Relaxed point defects in LuTaO4 (C2/c)

Each is one defect in a periodic cell, named by the atoms that it adds and removes. Nearby atoms may have rearranged, and its site needn't be the most stable one. Unless it was free, the lattice is the bulk crystal's, which may come from another functional.

One O vacancy (Lu10O39Ta10, charge +2), loosely relaxed in r2SCAN:
59
Lattice="7.0714 5.4154 3.8022 7.0714 -5.4154 3.8022 3.1529 5.4154 -7.5746" pbc="T T T"
O 3.981 5.027 -6.508
O 5.561 3.086 -4.989
O 5.924 5.749 -4.878
Lu 7.58 4.01 -4.735
Ta 4.146 4.273 -4.722
O 2.742 3.075 -4.395
O 10.803 7.66 -3.139
O 7.465 2.319 -2.975
Lu 9.432 1.292 -2.908
O 11.222 5.059 -2.944
Ta 5.984 1.165 -2.812
O 7.512 5.076 -2.753
Ta 9.408 6.456 -2.828
O 4.549 2.308 -2.474
O 11.37 2.291 -2.427
O 8.01 7.629 -2.444
O 6.118 0.346 -1.074
O 9.44 5.393 -1.101
Lu 7.75 -1.436 -0.952
Ta 14.724 4.292 -0.956
Lu 4.208 3.977 -0.943
Lu 11.36 4.063 -0.909
Ta 7.47 4.57 -0.895
O 2.467 0.334 -0.809
O 9.374 0.365 -0.835
O 5.988 5.818 -0.819
O 12.906 5.762 -0.793
O 13.311 3.108 -0.611
O 6.335 3.156 -0.599
O 10.891 2.34 0.481
O 4.027 2.325 0.638
O 4.445 -0.312 0.823
O 11.353 -0.308 0.844
O 14.854 5.037 0.826
Ta 9.552 1.1 0.948
Lu 6.095 1.42 0.946
Lu 12.983 1.472 0.894
O 7.853 5.155 0.884
Ta 2.608 1.15 0.952
Lu 9.563 6.83 0.989
O 7.758 -0.325 1.086
O 11.204 5.114 1.083
O 8.173 2.344 1.159
O 9.286 -2.341 2.543
O 5.895 3.106 2.505
O 12.748 3.124 2.491
O 9.7 0.317 2.737
Ta 7.89 -1.131 2.846
Lu 7.937 3.95 2.853
Ta 11.357 4.317 2.857
O 6.09 0.324 2.979
O 6.482 -2.33 3.16
O 9.964 3.097 3.161
O 14.573 2.326 4.429
Lu 9.707 1.425 4.74
Ta 13.146 1.208 4.837
O 11.427 -0.294 4.853
O 11.722 2.349 5.104
O 13.321 0.332 6.54

One O vacancy (Lu10O39Ta10, charge -2), loosely relaxed in r2SCAN:
59
Lattice="7.0714 5.4154 3.8022 7.0714 -5.4154 3.8022 3.1529 5.4154 -7.5746" pbc="T T T"
O 4.017 5.047 -6.53
O 5.556 3.128 -5.065
O 5.921 5.757 -4.847
Lu 7.629 3.997 -4.73
Ta 4.142 4.314 -4.723
O 2.759 3.086 -4.439
O 7.336 2.266 -3.188
O 10.889 7.632 -3.245
Ta 9.484 6.462 -2.857
Ta 5.918 1.111 -2.842
Lu 9.4 1.414 -2.821
O 7.528 5.051 -2.726
O 4.526 2.3 -2.485
O 11.455 2.28 -2.478
O 7.953 7.645 -2.446
O 9.112 3.091 -1.299
O 6.106 0.342 -1.066
Lu 11.17 4.004 -0.999
Ta 7.747 4.318 -0.953
O 9.565 5.699 -1.03
Lu 7.772 -1.453 -0.926
Lu 4.179 3.984 -0.903
Ta 14.673 4.275 -0.904
O 2.48 0.34 -0.846
O 9.472 0.294 -0.845
O 12.853 5.746 -0.817
O 5.92 5.778 -0.812
O 13.246 3.127 -0.594
O 6.324 3.151 -0.59
O 4.054 2.291 0.643
O 10.928 2.28 0.569
O 4.427 -0.334 0.817
O 7.866 5.102 0.849
O 11.346 -0.356 0.868
Ta 2.635 1.107 0.94
Lu 6.137 1.431 0.935
O 14.817 5.06 0.861
Ta 9.524 1.068 0.988
Lu 13.018 1.43 0.973
Lu 9.524 6.899 0.994
O 7.812 -0.256 1.065
O 11.214 5.086 1.069
O 8.164 2.336 1.306
O 9.263 -2.26 2.491
O 5.867 3.112 2.537
O 12.762 3.133 2.516
O 9.768 0.393 2.79
Lu 7.919 3.985 2.842
Ta 11.364 4.312 2.843
O 6.045 0.346 2.876
Ta 7.807 -0.979 3.034
O 9.971 3.135 3.202
O 6.488 -2.3 3.299
O 14.56 2.301 4.401
Ta 13.177 1.102 4.768
Lu 9.749 1.406 4.765
O 11.413 -0.338 4.909
O 11.783 2.304 5.11
O 13.333 0.332 6.562

One O vacancy (Lu10O39Ta10, charge -1, atomic moments summing to 0.7 μB), loosely relaxed in r2SCAN:
59
Lattice="7.0714 5.4154 3.8022 7.0714 -5.4154 3.8022 3.1529 5.4154 -7.5746" pbc="T T T"
O 4.005 5.057 -6.52
O 5.552 3.127 -5.065
O 5.929 5.758 -4.846
Lu 7.62 3.991 -4.725
Ta 4.14 4.311 -4.723
O 2.743 3.105 -4.43
O 7.332 2.27 -3.181
O 10.863 7.636 -3.198
Ta 5.916 1.107 -2.852
Ta 9.434 6.499 -2.866
Lu 9.396 1.417 -2.825
O 7.557 5.059 -2.72
O 4.528 2.299 -2.498
O 11.452 2.288 -2.477
O 7.955 7.66 -2.456
O 9.118 3.105 -1.278
O 6.095 0.345 -1.073
O 9.589 5.729 -1.068
Lu 11.168 3.997 -0.979
Lu 7.759 -1.431 -0.924
Lu 4.206 3.985 -0.916
Ta 7.732 4.307 -0.947
Ta 14.664 4.272 -0.914
O 2.484 0.342 -0.834
O 9.452 0.315 -0.835
O 12.831 5.743 -0.831
O 5.927 5.764 -0.81
O 6.319 3.14 -0.595
O 13.24 3.122 -0.588
O 4.051 2.297 0.646
O 10.929 2.288 0.591
O 4.435 -0.332 0.825
O 7.902 5.096 0.833
O 14.812 5.063 0.847
O 11.348 -0.346 0.864
Ta 2.635 1.116 0.947
Lu 6.125 1.421 0.939
Ta 9.522 1.085 0.983
Lu 12.994 1.425 0.978
Lu 9.536 6.878 0.976
O 7.807 -0.267 1.066
O 11.201 5.082 1.071
O 8.153 2.329 1.31
O 9.282 -2.279 2.49
O 12.759 3.132 2.522
O 5.861 3.101 2.552
O 9.741 0.38 2.779
Lu 7.914 3.992 2.846
Ta 11.359 4.313 2.849
O 6.07 0.338 2.912
Ta 7.85 -1.038 2.976
O 9.962 3.135 3.204
O 6.481 -2.296 3.294
O 14.563 2.302 4.405
Ta 13.177 1.109 4.766
Lu 9.744 1.418 4.756
O 11.394 -0.335 4.899
O 11.778 2.3 5.109
O 13.342 0.328 6.544

One O vacancy (Lu10O39Ta10, charge +1, atomic moments summing to 0.5 μB), loosely relaxed in r2SCAN:
59
Lattice="7.0714 5.4154 3.8022 7.0714 -5.4154 3.8022 3.1529 5.4154 -7.5746" pbc="T T T"
O 3.973 5.065 -6.512
O 5.55 3.114 -5.037
O 5.932 5.76 -4.861
Lu 7.59 4 -4.727
Ta 4.138 4.294 -4.735
O 2.726 3.114 -4.402
O 10.804 7.701 -3.15
O 7.398 2.306 -3.089
Lu 9.404 1.353 -2.903
O 11.213 5.078 -2.945
Ta 5.951 1.141 -2.819
Ta 9.4 6.512 -2.827
O 7.584 5.059 -2.707
O 4.534 2.309 -2.494
O 7.989 7.679 -2.479
O 11.384 2.298 -2.438
O 6.104 0.336 -1.067
O 9.521 5.631 -1.059
Lu 7.739 -1.423 -0.946
Lu 4.27 3.997 -0.945
Lu 11.262 4.042 -0.916
Ta 14.681 4.291 -0.944
Ta 7.687 4.366 -0.913
O 2.466 0.348 -0.813
O 9.372 0.379 -0.837
O 5.967 5.753 -0.829
O 12.862 5.759 -0.795
O 6.356 3.11 -0.612
O 13.265 3.121 -0.599
O 10.912 2.329 0.545
O 4.029 2.316 0.63
O 4.437 -0.32 0.831
O 11.346 -0.314 0.836
O 7.881 5.106 0.847
O 14.833 5.061 0.83
Lu 12.991 1.441 0.941
Ta 2.609 1.148 0.957
Ta 9.544 1.112 0.952
Lu 6.087 1.42 0.954
Lu 9.553 6.841 0.971
O 7.749 -0.326 1.083
O 11.201 5.101 1.094
O 8.153 2.329 1.227
O 9.304 -2.308 2.54
O 5.866 3.118 2.509
O 12.748 3.115 2.516
O 9.704 0.336 2.734
Ta 7.901 -1.117 2.852
Lu 7.912 3.983 2.851
Ta 11.351 4.309 2.866
O 6.084 0.341 2.979
O 6.49 -2.296 3.192
O 9.949 3.115 3.18
O 14.571 2.312 4.428
Lu 9.706 1.427 4.746
Ta 13.156 1.146 4.758
O 11.372 -0.317 4.866
O 11.748 2.314 5.101
O 13.322 0.34 6.518

One O vacancy (Lu24O95Ta24), loosely relaxed in r2SCAN:
143
Lattice="0.4593 -5.4154 11.3708 -6.9183 10.8307 -0.0119 -6.9183 -10.8307 -0.0119" pbc="T T T"
O -6.294 -3.189 0.587
O -9.787 2.294 0.607
O -2.883 2.294 0.609
O -6.325 7.712 0.599
O -9.393 -0.341 0.809
O -2.472 -0.335 0.82
O -5.933 5.073 0.815
Lu -7.746 -9.406 0.932
Ta -7.734 -4.314 0.912
Lu -11.197 -3.997 0.931
Lu -4.241 -3.985 0.933
Ta -11.205 1.124 0.928
Ta -4.287 1.112 0.939
Lu -7.743 1.41 0.933
Ta -7.731 6.531 0.937
O -13.011 -0.331 1.048
O -9.55 -5.761 1.052
O -6.096 -0.361 1.057
O -9.536 5.082 1.053
O -5.692 -8.515 1.274
O -9.163 -3.137 1.28
O -2.216 -3.112 1.279
O -5.698 2.286 1.276
O -7.993 -7.73 2.508
O -11.446 -2.296 2.489
O -4.52 -2.295 2.496
O -7.984 3.11 2.495
O -7.514 -5.109 2.67
O -11.045 0.339 2.698
O -4.129 0.336 2.715
O -7.58 5.748 2.711
Lu -5.948 -6.848 2.823
Ta -9.4 -6.548 2.821
Lu -9.393 -1.429 2.823
Lu -2.473 -1.419 2.839
Ta -12.854 -1.119 2.821
Ta -5.932 -1.125 2.837
Lu -5.939 3.992 2.836
Ta -9.395 4.282 2.82
O -11.207 -5.084 2.948
O -4.315 -5.09 2.924
O -7.748 -10.496 2.95
O -7.743 0.331 2.953
O -3.889 -7.715 3.172
O -7.34 -2.306 3.155
O -0.426 -2.296 3.181
O -3.892 3.115 3.175
O -6.181 -8.533 4.382
O -9.635 -3.124 4.381
O -2.728 -3.133 4.383
O -6.182 2.29 4.393
O -5.779 -11.168 4.605
O -9.218 -5.751 4.582
O -2.335 -5.76 4.6
O -5.781 -0.343 4.612
Ta -7.592 -9.708 4.72
Ta -11.048 -4.294 4.718
Ta -4.139 -4.308 4.71
Lu -7.585 -3.998 4.712
Ta -7.592 1.113 4.727
Lu -11.05 1.418 4.718
Lu -4.133 1.417 4.735
Lu -7.592 6.834 4.721
O -5.94 -5.756 4.843
O -9.397 -0.345 4.843
O -2.483 -0.34 4.855
O -5.94 5.075 4.852
O -9.004 -8.537 5.062
O -12.459 -3.121 5.053
O -5.538 -3.123 5.058
O -9 2.291 5.056
O -4.377 -7.711 6.281
O -7.834 -2.297 6.28
O -0.918 -2.297 6.292
O -4.373 3.119 6.288
O -7.436 -10.491 6.492
O -10.886 -5.078 6.49
O -3.98 -5.075 6.491
O -7.441 0.335 6.503
Lu -5.783 -12.247 6.629
Lu -9.243 -6.833 6.614
Lu -2.331 -6.845 6.627
Ta -5.784 -6.533 6.617
Lu -5.785 -1.423 6.626
Ta -9.244 -1.12 6.62
Ta -2.326 -1.12 6.629
Ta -5.785 4.29 6.622
O -7.592 -5.074 6.737
O -11.043 0.338 6.731
O -7.6 5.747 6.733
O -4.136 0.338 6.751
O -7.194 -7.71 6.952
O -10.652 -2.299 6.952
O -3.735 -2.296 6.963
O -7.198 3.117 6.957
O -9.486 -8.531 8.174
O -12.951 -3.124 8.162
O -6.03 -3.12 8.18
O -9.499 2.286 8.175
O -5.626 -5.751 8.392
O -9.101 -0.342 8.403
O -2.168 -0.338 8.4
O -5.628 5.076 8.393
Ta -3.993 -9.727 8.534
Lu -7.429 -9.407 8.506
Ta -7.44 -4.297 8.513
Ta -0.52 -4.3 8.515
Lu -10.903 -3.985 8.52
Lu -3.979 -3.994 8.516
Ta -3.977 1.123 8.523
Lu -7.446 1.42 8.517
O -5.774 -11.137 8.629
O -9.243 -5.756 8.637
O -2.332 -5.754 8.64
O -5.791 -0.34 8.64
O -5.382 -8.52 8.854
O -8.85 -3.122 8.851
O -1.923 -3.12 8.865
O -5.39 2.296 8.854
O -7.672 -7.721 10.091
O -11.143 -2.285 10.104
O -4.225 -2.299 10.077
O -7.677 3.125 10.069
O -3.856 -10.494 10.329
O -7.279 -5.081 10.284
O -0.36 -5.069 10.294
O -3.821 0.337 10.293
Ta -5.651 -11.934 10.421
Lu -5.622 -6.843 10.402
Ta -9.085 -6.542 10.409
Ta -2.166 -6.53 10.416
Lu -9.103 -1.428 10.416
Lu -2.175 -1.423 10.418
Ta -5.635 -1.123 10.411
Lu -5.627 3.996 10.413
O -7.42 -10.502 10.51
O -10.896 -5.079 10.528
O -3.983 -5.079 10.534
O -7.438 0.343 10.533
O -10.498 -7.713 10.74
O -7.044 -2.299 10.75
O -7.05 -13.103 10.801
O -3.572 -7.708 10.754

One Ta vacancy (Lu10O40Ta9, charge -3), loosely relaxed in r2SCAN:
59
Lattice="7.0714 5.4154 3.8022 7.0714 -5.4154 3.8022 3.1529 5.4154 -7.5746" pbc="T T T"
O 3.878 4.913 -6.518
O 5.394 2.994 -5.124
O 5.845 5.672 -4.883
Lu 7.414 3.919 -4.712
Ta 4.024 4.229 -4.742
O 2.618 3.054 -4.422
O 7.255 2.3 -3.219
O 11.605 4.852 -2.854
Ta 5.896 1.084 -2.785
Lu 9.294 1.427 -2.822
O 7.426 5.074 -2.804
O 11.316 2.198 -2.618
O 4.475 2.271 -2.506
O 9.098 3.103 -1.377
O 6.067 0.364 -0.987
O 13.135 2.955 -0.977
Ta 7.844 4.475 -1.033
Lu 7.695 -1.458 -0.935
Lu 4.346 3.999 -0.899
Lu 11.095 4.009 -0.925
O 5.928 5.784 -0.856
O 9.426 0.312 -0.839
O 9.473 5.572 -0.834
O 2.505 0.362 -0.727
O 12.896 5.611 -0.697
O 6.427 3.171 -0.608
Ta 14.635 4.074 -0.636
O 4.117 2.253 0.523
O 11.017 2.25 0.571
O 11.315 -0.409 0.824
Ta 9.606 1.077 0.95
Lu 13.097 1.444 0.917
O 14.777 2.787 0.913
O 7.74 5.089 0.922
O 4.568 -0.308 0.984
Ta 2.648 1.223 1.009
Lu 6.237 1.549 0.956
O 14.767 5.229 0.971
Lu 9.455 6.819 0.978
O 7.796 -0.29 1.064
O 8.302 2.374 1.216
O 11.225 5.044 1.184
O 5.882 3.204 2.385
O 9.301 -2.231 2.499
O 12.71 3.123 2.588
O 9.827 0.387 2.734
Lu 7.897 3.95 2.85
Ta 7.938 -0.988 2.952
Ta 11.372 4.346 2.993
O 6.996 0.905 3.12
O 6.38 -1.973 3.222
O 9.972 3.173 3.32
O 7.674 1.93 3.949
O 14.477 2.257 4.436
Ta 13.092 0.988 4.82
Lu 9.697 1.278 4.794
O 11.433 -0.388 4.939
O 11.728 2.244 5.182
O 13.311 0.37 6.642

One Ta vacancy (Lu10O40Ta9, charge -1), loosely relaxed in r2SCAN:
59
Lattice="7.0714 5.4154 3.8022 7.0714 -5.4154 3.8022 3.1529 5.4154 -7.5746" pbc="T T T"
O 3.903 5.046 -6.521
O 5.451 3.093 -5.095
O 5.883 5.712 -4.889
Ta 4.035 4.263 -4.761
Lu 7.51 3.983 -4.693
O 2.604 3.096 -4.485
O 10.772 7.605 -3.386
O 9.572 6.804 -3.321
O 7.298 2.243 -3.215
O 11.521 4.926 -2.867
Ta 5.884 1.112 -2.77
Lu 9.353 1.423 -2.807
O 7.382 5.078 -2.741
O 4.471 2.297 -2.525
O 11.415 2.252 -2.455
O 9.089 3.072 -1.334
O 6.116 0.391 -0.988
Ta 7.836 4.432 -1.005
Lu 4.297 4.017 -0.931
Lu 11.116 4.022 -0.895
Ta 14.624 4.356 -0.889
Lu 7.703 -1.299 -0.753
O 2.452 0.341 -0.821
O 9.368 0.342 -0.792
O 9.474 5.526 -0.789
O 12.868 5.721 -0.737
O 6.346 3.212 -0.594
O 13.329 3.059 -0.479
O 4.005 2.321 0.614
O 10.932 2.299 0.63
O 11.317 -0.354 0.808
O 4.473 -0.31 0.874
Ta 2.614 1.124 0.935
Lu 12.903 1.333 0.919
O 14.824 4.982 0.943
O 7.661 5.144 0.9
Lu 9.469 6.83 0.941
Ta 9.495 1.149 0.984
Lu 6.096 1.575 0.957
O 7.734 -0.247 1.144
O 11.27 5.059 1.184
O 8.153 2.395 1.267
O 9.281 -2.251 2.499
O 12.835 3.135 2.491
O 5.809 3.219 2.475
O 9.738 0.397 2.729
Lu 7.839 4.033 2.828
Ta 11.381 4.251 2.928
Ta 7.908 -1.055 2.978
O 12.888 0.43 2.96
O 6.375 0.574 3.03
O 9.915 3.145 3.223
O 6.439 -2.169 3.263
O 14.509 2.342 4.437
Ta 13.106 1.12 4.752
Lu 9.646 1.377 4.787
O 11.332 -0.297 4.88
O 11.713 2.352 5.085
O 13.183 0.417 6.588

One Ta vacancy (Lu10O40Ta9, charge +1, atomic moments summing to 1.7 μB), loosely relaxed in r2SCAN:
59
Lattice="7.0714 5.4154 3.8022 7.0714 -5.4154 3.8022 3.1529 5.4154 -7.5746" pbc="T T T"
O 3.877 4.952 -6.561
O 5.374 2.98 -5.139
O 5.863 5.641 -4.917
Lu 7.413 3.846 -4.757
Ta 4.089 4.307 -4.757
O 2.674 3.197 -4.313
O 7.345 2.184 -3.185
O 7.286 4.893 -2.854
Ta 5.895 1.084 -2.794
Lu 9.398 1.43 -2.827
O 11.509 4.893 -2.8
O 11.45 2.183 -2.468
O 4.51 2.284 -2.503
O 8.092 7.299 -1.998
O 9.25 3.39 -1.352
O 8.755 6.363 -1.323
Ta 7.677 4.339 -1.085
O 6.083 0.324 -1.04
Lu 11.384 3.845 -0.897
Lu 4.285 3.992 -0.94
Ta 14.707 4.307 -0.896
Lu 7.725 -1.356 -0.798
O 2.488 0.324 -0.842
O 9.372 0.404 -0.8
O 5.916 5.752 -0.83
O 12.933 5.642 -0.737
O 6.337 3.102 -0.639
O 13.423 2.979 -0.511
O 4.059 2.283 0.623
O 11.002 2.27 0.642
O 7.946 5.169 0.723
O 11.322 -0.337 0.84
O 4.477 -0.351 0.858
Ta 2.674 1.082 0.914
Lu 13.008 1.284 0.935
Lu 6.145 1.525 0.923
O 14.92 4.952 0.908
Ta 9.564 1.131 0.987
Lu 9.495 6.94 0.998
O 11.165 5.064 1.062
O 7.695 -0.246 1.197
O 8.204 2.388 1.191
O 5.898 3.197 2.43
O 12.794 3.115 2.5
O 9.304 -2.312 2.558
Lu 7.919 4.06 2.718
O 9.726 0.338 2.751
Ta 11.357 4.258 2.861
Ta 7.965 -1.075 3.005
O 6.887 0.949 3.245
O 9.92 3.115 3.22
O 6.393 -2.025 3.271
O 7.547 1.885 3.923
O 14.507 2.388 4.532
Ta 13.148 1.131 4.736
Lu 9.703 1.286 4.789
O 11.391 -0.336 4.884
O 11.71 2.27 5.081
O 13.342 0.405 6.523

One Ta vacancy (Lu10O40Ta9, charge +3), loosely relaxed in r2SCAN:
59
Lattice="7.0714 5.4154 3.8022 7.0714 -5.4154 3.8022 3.1529 5.4154 -7.5746" pbc="T T T"
O 3.888 4.973 -6.584
O 5.436 3.04 -5.164
O 5.849 5.7 -4.931
Lu 7.459 3.941 -4.827
Ta 4.09 4.312 -4.781
O 2.691 3.102 -4.494
O 9.38 6.734 -3.123
O 7.365 2.384 -2.985
Lu 9.452 1.412 -2.873
O 7.358 5.005 -2.917
O 8.31 7.379 -2.897
Ta 5.952 1.12 -2.773
Lu 2.563 1.602 -2.773
O 11.382 5.101 -2.812
O 11.479 2.284 -2.521
O 4.583 2.36 -2.504
O 9.277 3.115 -1.364
Ta 7.708 4.096 -1.313
O 6.145 0.343 -1.025
O 2.506 0.376 -0.859
Lu 4.315 4.048 -0.916
Lu 11.296 3.956 -0.892
Ta 14.708 4.31 -0.902
O 5.966 5.745 -0.872
Lu 7.761 -1.296 -0.765
O 9.385 0.366 -0.775
O 12.991 5.751 -0.737
O 8.946 5.603 -0.589
O 6.303 3.114 -0.546
O 13.344 3.089 -0.526
O 8.105 5.085 0.539
O 10.979 2.34 0.689
O 4.075 2.355 0.693
O 4.497 -0.309 0.821
O 11.311 -0.316 0.825
Ta 2.685 1.142 0.907
Lu 12.955 1.331 0.91
Lu 6.126 1.532 0.946
O 14.941 5.054 0.859
Ta 9.567 1.16 0.997
O 11.27 5.107 1.114
O 7.666 -0.236 1.258
O 8.178 2.373 1.305
O 12.875 3.1 2.518
O 9.344 -2.259 2.59
O 5.972 3.174 2.591
Lu 8.007 4.147 2.701
O 9.729 0.379 2.769
Ta 11.414 4.247 2.862
Ta 7.98 -1.063 3.017
O 6.424 -2.078 3.243
O 6.191 0.629 3.304
O 9.925 3.154 3.26
O 14.628 2.356 4.46
Ta 13.186 1.202 4.643
Lu 9.793 1.331 4.8
O 11.412 -0.295 4.898
O 11.766 2.336 5.044
O 13.486 0.401 6.37

One Ta vacancy (Lu10O40Ta9, charge -2, atomic moments summing to 0.9 μB), loosely relaxed in r2SCAN:
59
Lattice="7.0714 5.4154 3.8022 7.0714 -5.4154 3.8022 3.1529 5.4154 -7.5746" pbc="T T T"
O 3.785 4.884 -6.503
O 5.377 2.97 -5.146
O 5.816 5.657 -4.905
Lu 7.405 3.906 -4.728
Ta 4.027 4.222 -4.738
O 2.619 3.046 -4.428
O 7.261 2.284 -3.234
O 11.603 4.851 -2.855
Ta 5.904 1.079 -2.787
Lu 9.303 1.416 -2.81
O 7.452 5.086 -2.848
O 11.325 2.199 -2.642
O 4.491 2.272 -2.518
O 9.104 3.092 -1.365
Ta 7.869 4.494 -1.08
O 6.082 0.347 -0.998
O 13.134 2.925 -0.975
Lu 7.687 -1.462 -0.942
Lu 4.385 4.008 -0.913
Lu 11.096 3.994 -0.929
O 9.489 5.584 -0.889
O 5.949 5.789 -0.864
O 9.364 0.302 -0.79
O 2.486 0.354 -0.709
O 12.879 5.58 -0.69
O 6.443 3.182 -0.632
Ta 14.625 4.045 -0.639
O 4.131 2.278 0.513
O 11.002 2.258 0.585
O 11.303 -0.392 0.83
Lu 13.083 1.431 0.913
Lu 6.224 1.59 0.883
O 14.78 2.766 0.93
O 7.776 5.113 0.877
O 14.779 5.216 0.936
O 4.553 -0.292 0.971
Ta 9.597 1.09 0.973
Ta 2.667 1.235 1.004
Lu 9.484 6.807 0.951
O 7.743 -0.243 1.179
O 11.191 5.041 1.196
O 8.279 2.375 1.272
O 5.903 3.216 2.396
O 9.338 -2.291 2.494
O 12.69 3.117 2.595
O 9.799 0.367 2.757
Lu 7.893 4.057 2.811
Ta 7.996 -1.087 2.962
Ta 11.341 4.32 3.001
O 6.379 -1.952 3.233
O 6.933 0.95 3.243
O 9.916 3.157 3.34
O 7.607 1.873 3.951
O 14.501 2.296 4.447
Ta 13.131 1.021 4.805
Lu 9.781 1.227 4.838
O 11.461 -0.378 4.961
O 11.742 2.258 5.164
O 13.404 0.435 6.618

One Ta vacancy (Lu10O40Ta9, charge +2, atomic moments summing to 0.8 μB), loosely relaxed in r2SCAN:
59
Lattice="7.0714 5.4154 3.8022 7.0714 -5.4154 3.8022 3.1529 5.4154 -7.5746" pbc="T T T"
O 3.876 4.987 -6.536
O 5.407 2.98 -5.156
O 5.881 5.654 -4.925
Lu 7.441 3.844 -4.767
Ta 4.125 4.298 -4.757
O 2.682 3.212 -4.33
O 9.724 6.708 -3.611
O 10.626 7.468 -3.263
O 7.356 2.179 -3.191
O 7.325 4.925 -2.871
O 11.421 4.969 -2.874
Ta 5.911 1.069 -2.823
Lu 9.4 1.424 -2.808
O 11.47 2.228 -2.513
O 4.548 2.299 -2.538
O 8.03 7.342 -1.931
O 9.27 3.41 -1.333
O 8.682 6.408 -1.238
O 6.098 0.33 -1.055
Ta 7.698 4.363 -1.1
Lu 4.327 4.002 -0.963
Lu 11.404 3.868 -0.932
Ta 14.742 4.281 -0.887
Lu 7.718 -1.334 -0.764
O 2.499 0.322 -0.844
O 12.95 5.625 -0.774
O 5.932 5.764 -0.828
O 9.291 0.433 -0.726
O 6.366 3.115 -0.662
O 13.435 2.976 -0.528
O 4.082 2.299 0.622
O 11.01 2.31 0.645
O 7.965 5.176 0.728
O 7.468 -2.996 0.793
O 4.471 -0.351 0.837
O 11.345 -0.311 0.827
Lu 6.145 1.544 0.844
Ta 2.697 1.095 0.909
Lu 13.009 1.298 0.925
O 14.926 4.932 0.912
Ta 9.592 1.175 1.022
O 11.182 5.074 1.048
Lu 9.541 6.929 0.978
O 8.183 2.374 1.267
O 7.551 -0.213 1.366
O 5.938 3.126 2.493
O 12.8 3.123 2.519
O 9.379 -2.367 2.554
O 9.749 0.307 2.75
Lu 7.951 4.121 2.687
Ta 11.354 4.256 2.851
Ta 7.997 -1.2 2.981
O 9.918 3.094 3.213
O 6.4 -2.09 3.301
Ta 13.194 1.131 4.743
Lu 9.8 1.263 4.775
O 11.425 -0.359 4.886
O 11.748 2.264 5.077
O 13.355 0.376 6.525

One Ta vacancy (Lu10O40Ta9, atomic moments summing to 0.9 μB), loosely relaxed in r2SCAN:
59
Lattice="7.0714 5.4154 3.8022 7.0714 -5.4154 3.8022 3.1529 5.4154 -7.5746" pbc="T T T"
O 3.873 5.022 -6.521
O 5.422 3.065 -5.129
O 5.862 5.699 -4.902
Ta 4.031 4.265 -4.759
Lu 7.47 3.952 -4.705
O 2.586 3.103 -4.497
O 9.517 6.839 -3.283
O 10.664 7.558 -3.267
O 7.298 2.231 -3.225
O 11.497 4.947 -2.888
Ta 5.882 1.105 -2.783
Lu 9.35 1.427 -2.802
O 7.388 5.085 -2.773
O 4.481 2.303 -2.543
O 11.414 2.254 -2.479
O 9.094 3.076 -1.319
O 6.104 0.392 -1.001
Ta 7.846 4.449 -1.039
Lu 4.328 4.011 -0.946
Lu 11.123 4.017 -0.918
Ta 14.628 4.339 -0.886
O 9.478 5.569 -0.882
O 2.458 0.339 -0.815
O 9.344 0.348 -0.77
Lu 7.686 -1.284 -0.736
O 12.876 5.697 -0.748
O 6.368 3.212 -0.594
O 13.337 3.039 -0.488
O 4.022 2.33 0.625
O 10.929 2.315 0.638
O 11.304 -0.351 0.811
O 4.485 -0.309 0.876
Ta 2.624 1.133 0.934
Lu 12.889 1.328 0.918
Lu 6.103 1.596 0.916
O 14.833 4.967 0.936
O 7.723 5.161 0.876
Lu 9.489 6.821 0.909
Ta 9.507 1.162 0.989
O 7.681 -0.228 1.2
O 11.247 5.064 1.172
O 8.147 2.388 1.315
O 9.315 -2.292 2.509
O 12.826 3.136 2.491
O 5.834 3.203 2.509
O 9.736 0.379 2.728
Lu 7.857 4.085 2.792
Ta 11.37 4.252 2.926
Ta 7.962 -1.108 2.96
O 12.932 0.424 2.962
O 6.315 0.621 3.164
O 9.897 3.144 3.247
O 6.426 -2.123 3.254
O 14.522 2.363 4.462
Ta 13.133 1.129 4.752
Lu 9.708 1.343 4.784
O 11.354 -0.303 4.882
O 11.719 2.338 5.079
O 13.226 0.418 6.575

One Lu vacancy (Lu9O40Ta10, charge -1), loosely relaxed in r2SCAN:
59
Lattice="7.0714 5.4154 3.8022 7.0714 -5.4154 3.8022 3.1529 5.4154 -7.5746" pbc="T T T"
O 4.209 4.916 -6.497
O 5.634 3.05 -4.905
O 5.95 5.785 -4.849
Lu 7.613 4.02 -4.741
Ta 4.187 4.274 -4.697
O 2.842 2.974 -4.457
O 10.824 7.635 -3.193
O 11.184 5.031 -2.995
O 7.423 2.506 -2.906
Ta 5.995 1.066 -2.811
Ta 9.404 6.47 -2.823
O 7.517 5.171 -2.729
O 11.466 2.393 -2.553
O 8.04 7.7 -2.476
O 4.589 2.25 -2.44
O 8.42 2.829 -1.863
O 9.522 5.486 -1.105
Lu 7.831 -1.425 -0.978
O 6.12 0.361 -1.036
Lu 11.338 3.971 -0.997
O 2.529 0.314 -0.868
Lu 4.219 3.958 -0.905
Ta 14.731 4.321 -0.935
Ta 7.556 4.416 -0.91
O 12.841 5.782 -0.822
O 9.494 0.129 -0.739
O 6.012 5.783 -0.737
O 13.307 3.121 -0.592
O 6.226 3.196 -0.467
O 10.895 2.307 0.462
O 4.006 2.229 0.606
O 4.482 -0.385 0.834
O 8.012 5.032 0.844
O 14.672 5.063 0.836
O 11.456 -0.341 0.893
Ta 2.507 1.115 0.947
Ta 9.557 1.052 0.918
Lu 9.622 6.776 0.934
Lu 6.059 1.419 0.966
Lu 13.016 1.459 0.955
O 7.732 -0.348 1.079
O 11.323 5.082 1.064
O 8.156 2.276 1.169
O 9.314 -2.334 2.435
O 5.865 3.068 2.542
O 12.777 3.132 2.505
O 9.721 0.319 2.714
O 6.459 -2.373 2.781
Ta 7.877 -1.204 2.808
Lu 7.903 3.985 2.858
Ta 11.358 4.297 2.873
O 6.072 0.302 2.99
O 9.956 3.089 3.122
O 14.677 2.239 4.318
Lu 9.7 1.4 4.719
O 11.297 -0.342 4.874
Ta 13.195 1.24 4.88
O 11.678 2.302 5.022
O 13.312 0.228 6.465
